Relaxed structures from a DFT study of N on O's site in amorphous In-Ga-Zn oxide (In:Ga:Zn = 3:2:1)

They can include metastable forms and reference structures, such as a clean host or a free molecule. Learned potentials proposed many of the starting structures, and made any amorphous part.

A periodic cell (Ga24In36NO101Zn12, charge -1), relaxed in r2SCAN:
174
Lattice="13.0773 0 0 0 13.0773 0 0 0 13.0773" pbc="T T T"
In 1.57 0.626 0.007
O 7.282 1.089 0.036
In 1.057 3.918 0.302
O 5.331 6.729 0.474
O 0.946 10.463 0.454
In 10.589 9.399 0.556
Ga 11.785 1.28 0.701
In 8.738 12.75 0.847
In 8.965 5.149 0.922
O 12.562 8.233 0.92
O 2.932 4.79 1.044
O 3.232 8.912 1.039
O 2.81 12.431 1.173
O 1.894 2.208 1.342
O 7.62 11.105 1.363
O 13.071 0.16 1.461
O 4.895 1.44 1.462
Zn 7.721 8.471 1.523
In 6.8 2.455 1.627
Ga 1.26 8.817 1.617
O 5.397 4.039 1.807
O 10.889 10.958 2.016
O 11.337 2.424 2.092
O 0.203 4.619 2.076
O 10.466 5.851 2.141
O 7.863 6.592 2.148
In 12.396 6.514 2.227
In 3.611 2.94 2.314
O 8.497 3.585 2.293
O 1.398 7.04 2.333
In 12.95 11.344 2.318
O 9.552 8.677 2.446
O 6.088 9.196 2.383
Zn 4.242 12.887 2.362
In 5.955 5.93 2.48
O 9.029 0.643 2.603
Ga 2.668 5.767 2.61
Ga 4.321 8.639 2.599
Ga 9.68 2.319 2.867
Zn 1.283 0.878 2.959
O 4.169 6.834 3.111
Ga 12.565 3.375 3.159
N 0.841 9.737 3.168
Ga 6.793 10.834 3.16
O 5.828 12.44 3.313
Ga 10.027 10.149 3.484
O 3.177 1.024 3.589
O 6.667 2.209 3.795
In 9.498 6.88 3.755
O 2.963 4.336 3.859
O 0.606 2.283 4.039
O 8.556 11.12 3.988
O 3.736 9.517 4.09
O 0.651 12.42 4.135
O 11.802 7.077 4.228
O 6.275 5.126 4.403
Zn 9.24 13.01 4.41
Zn 12.832 8.794 4.498
Zn 2.034 10.526 4.528
Ga 6.256 0.632 4.603
O 11.661 3.968 4.596
O 9.412 2.273 4.675
In 7.824 3.772 4.769
O 11.168 9.825 4.872
O 6.278 10.396 5.026
Zn 1.802 3.355 5.104
O 9.216 5.358 5.19
Ga 3.265 0.474 5.326
O 8.735 8.231 5.382
O 10.886 13.041 5.399
Ga 4.898 9.32 5.521
In 4.724 5.743 5.564
Ga 12.723 12.797 5.574
O 7.668 0.007 5.691
O 5.708 7.65 5.701
In 11.846 5.585 5.83
O 2.948 11.835 5.813
O 4.957 0.951 5.869
In 11.058 2.337 5.922
O 1.064 9.432 5.929
Zn 7.797 10.967 5.976
O 2.927 6.444 6.095
O 2.461 1.796 6.412
Ga 7.322 7.908 6.532
O 12.724 1.285 6.638
In 10.33 8.943 6.582
Zn 2.34 8.124 6.743
O 0.932 3.817 6.803
O 0.252 6.599 6.815
O 7.984 3.332 6.902
O 3.883 9.444 7.091
O 9.35 10.815 7.128
O 12.655 11.716 7.096
O 4.894 4.329 7.208
O 10.983 3.927 7.266
Zn 1.747 5.447 7.284
O 10.778 6.93 7.256
In 7.905 1.177 7.408
In 9.355 5.258 7.386
Ga 0.496 10.146 7.54
Ga 3.498 11.329 7.515
Ga 0.946 2.152 7.582
In 4.201 2.197 7.56
In 10.746 12.368 7.644
O 9.976 1.253 7.653
O 7.696 6.463 7.659
O 7.121 9.313 7.735
O 11.904 9.246 8.021
Zn 6.59 3.707 8.118
Ga 12.547 7.437 8.25
O 6.088 1.675 8.335
O 1.238 8.49 8.416
O 5.117 11.258 8.438
O 3.68 0.221 8.521
O 1.921 11.064 8.546
O 7.615 12.667 8.877
O 2.393 5.94 8.986
Ga 5.578 12.955 9.015
O 5.338 7.201 9.055
In 5.4 9.291 9.115
In 8.355 10.615 9.1
In 10.372 2.705 9.154
In 4.335 5.274 9.191
O 0.954 1.425 9.291
O 3.612 3.219 9.281
Ga 7.011 6.567 9.363
O 9.667 4.787 9.491
O 10.416 11.556 9.576
O 6.476 4.765 9.699
O 9.534 8.973 9.782
O 12.497 6.675 9.943
Zn 11.275 9.787 9.901
In 2.098 12.784 9.9
O 12.16 3.37 10.029
O 8.454 2.458 10.099
In 2.068 9.226 10.143
O 11.089 0.926 10.351
O 6.906 9.932 10.491
Ga 12.737 1.716 10.719
O 5.827 0.148 10.798
In 1.65 5.605 10.828
O 13.021 9.534 10.772
In 7.781 0.757 10.928
In 11.382 5.108 10.875
O 7.946 6.7 10.91
O 4.066 9.086 10.859
Ga 3.32 2.666 10.975
In 8.184 4.38 11.04
O 2.173 11.064 11.247
O 3.909 5.652 11.311
Ga 9.002 8.129 11.305
Ga 10.547 12.453 11.309
O 0.371 12.873 11.439
O 3.018 0.864 11.52
O 1.834 3.61 11.46
O 1.828 7.627 11.675
O 8.638 12.088 11.742
In 12.752 7.689 11.924
Ga 0.181 11.024 11.926
O 4.803 2.803 12.035
O 10.648 7.827 12.16
O 11.351 10.97 12.198
O 9.937 4.617 12.257
O 13.066 5.522 12.257
In 3.925 7.554 12.286
In 6.966 10.693 12.403
In 5.033 0.68 12.605
O 12.911 2.159 12.59
In 5.089 4.704 12.83
O 8.417 9.078 12.837
O 7.24 4.346 12.91
O 10.421 0.457 12.973
In 3.217 10.79 13.034
O 5.14 11.569 12.958

A periodic cell (Ga24In36NO101Zn12, charge -1), relaxed in HSE06:
174
Lattice="13.0773 0 0 0 13.0773 0 0 0 13.0773" pbc="T T T"
In 1.57 0.624 0.004
O 7.263 1.114 0.048
In 1.046 3.91 0.296
O 5.314 6.726 0.475
O 0.945 10.463 0.453
In 10.597 9.4 0.559
Ga 11.79 1.272 0.705
In 8.713 12.793 0.837
In 8.967 5.145 0.92
O 12.575 8.213 0.911
O 2.908 4.787 1.046
O 3.233 8.924 1.028
O 2.829 12.438 1.142
O 1.884 2.205 1.325
O 7.615 11.149 1.35
O 0 0.149 1.454
O 4.881 1.448 1.468
Zn 7.717 8.443 1.524
In 6.778 2.449 1.648
Ga 1.258 8.81 1.617
O 5.395 4.038 1.786
O 0.141 4.616 2.027
O 10.925 10.91 2.024
O 11.334 2.409 2.099
O 10.45 5.872 2.138
O 8.497 3.558 2.236
In 12.387 6.516 2.227
O 7.844 6.57 2.162
In 3.587 2.958 2.277
O 1.39 7.033 2.341
In 12.965 11.341 2.322
O 9.541 8.665 2.45
O 6.091 9.216 2.358
Zn 4.225 12.907 2.38
In 5.944 5.907 2.494
O 9.046 0.635 2.605
Ga 2.673 5.773 2.605
Ga 4.333 8.64 2.577
Ga 9.671 2.316 2.858
Zn 1.263 0.886 2.967
O 4.175 6.84 3.083
Ga 6.798 10.844 3.147
Ga 12.545 3.391 3.152
N 0.854 9.742 3.162
O 5.822 12.44 3.323
Ga 10.028 10.129 3.481
O 3.155 1.017 3.597
O 6.701 2.2 3.797
O 2.943 4.325 3.824
In 9.492 6.871 3.758
O 0.601 2.311 4.016
O 8.566 11.116 3.971
O 3.76 9.508 4.076
O 0.606 12.429 4.131
O 11.808 7.07 4.223
O 6.239 5.088 4.41
Zn 9.243 13.008 4.405
Zn 12.837 8.802 4.49
Zn 2.054 10.498 4.536
Ga 6.255 0.633 4.605
O 11.682 3.989 4.611
O 9.429 2.302 4.664
In 7.813 3.765 4.794
O 11.162 9.808 4.87
O 6.298 10.379 5.013
Zn 1.803 3.348 5.098
O 9.178 5.359 5.182
Ga 3.268 0.476 5.333
O 8.747 8.227 5.396
O 10.863 13.036 5.428
Ga 4.916 9.312 5.508
In 4.757 5.75 5.621
Ga 12.696 12.794 5.579
O 7.668 0.01 5.687
O 5.731 7.646 5.708
In 11.867 5.6 5.832
O 2.957 11.837 5.815
O 4.956 0.968 5.859
In 11.051 2.354 5.926
O 1.061 9.429 5.939
Zn 7.814 10.975 5.952
O 2.953 6.435 6.119
O 2.472 1.786 6.427
Ga 7.337 7.918 6.546
O 12.719 1.299 6.61
In 10.339 8.944 6.579
O 0.96 3.806 6.81
O 0.258 6.589 6.839
Zn 2.344 8.121 6.753
O 7.98 3.315 6.905
O 3.886 9.444 7.06
O 9.348 10.802 7.131
O 12.637 11.719 7.1
O 4.901 4.329 7.234
O 10.785 6.929 7.23
O 10.975 3.929 7.26
Zn 1.757 5.441 7.303
In 7.901 1.163 7.405
In 9.367 5.262 7.375
Ga 0.493 10.153 7.542
Ga 3.489 11.302 7.511
Ga 0.943 2.138 7.572
In 4.199 2.185 7.581
In 10.729 12.361 7.644
O 9.964 1.247 7.668
O 7.719 6.466 7.659
O 7.116 9.305 7.76
O 11.904 9.245 8.021
Zn 6.591 3.682 8.138
O 6.091 1.663 8.32
Ga 12.55 7.445 8.256
O 1.24 8.499 8.429
O 3.689 0.225 8.535
O 1.913 11.075 8.538
O 5.075 11.238 8.481
O 7.59 12.656 8.869
O 2.403 5.91 9.012
Ga 5.572 12.941 9.024
O 5.353 7.199 9.053
In 5.414 9.286 9.147
In 8.349 10.616 9.098
In 10.36 2.694 9.158
In 4.35 5.274 9.204
O 0.947 1.409 9.281
O 3.654 3.215 9.303
Ga 7.024 6.565 9.353
O 9.675 4.773 9.475
O 10.397 11.565 9.571
O 6.495 4.771 9.7
O 9.526 8.995 9.796
O 12.443 6.702 9.944
Zn 11.27 9.8 9.907
In 2.108 12.783 9.902
O 12.141 3.346 10.024
O 8.466 2.465 10.134
In 2.058 9.22 10.159
O 11.087 0.917 10.364
O 6.907 9.958 10.503
Ga 12.734 1.698 10.713
O 5.814 0.204 10.795
In 11.397 5.093 10.849
O 4.055 9.054 10.846
O 13.021 9.531 10.787
In 7.759 0.778 10.932
In 1.692 5.598 10.857
O 7.965 6.718 10.888
Ga 3.332 2.666 10.99
In 8.21 4.407 11.031
O 2.186 11.054 11.24
O 3.93 5.654 11.316
Ga 9.005 8.145 11.313
Ga 10.532 12.455 11.314
O 0.393 12.863 11.44
O 3.017 0.867 11.523
O 1.849 3.61 11.471
O 1.83 7.617 11.678
O 8.622 12.127 11.743
In 12.748 7.677 11.916
Ga 0.177 11.023 11.931
O 4.793 2.808 12.069
O 9.947 4.679 12.244
O 0.002 5.516 12.215
O 10.654 7.875 12.166
O 11.348 10.976 12.187
In 3.925 7.551 12.287
In 6.977 10.703 12.413
In 5.021 0.679 12.615
O 12.908 2.145 12.582
In 5.128 4.713 12.814
O 8.406 9.082 12.845
O 7.256 4.398 12.878
O 5.139 11.568 12.914
O 10.422 0.448 12.991
In 3.218 10.796 13.027
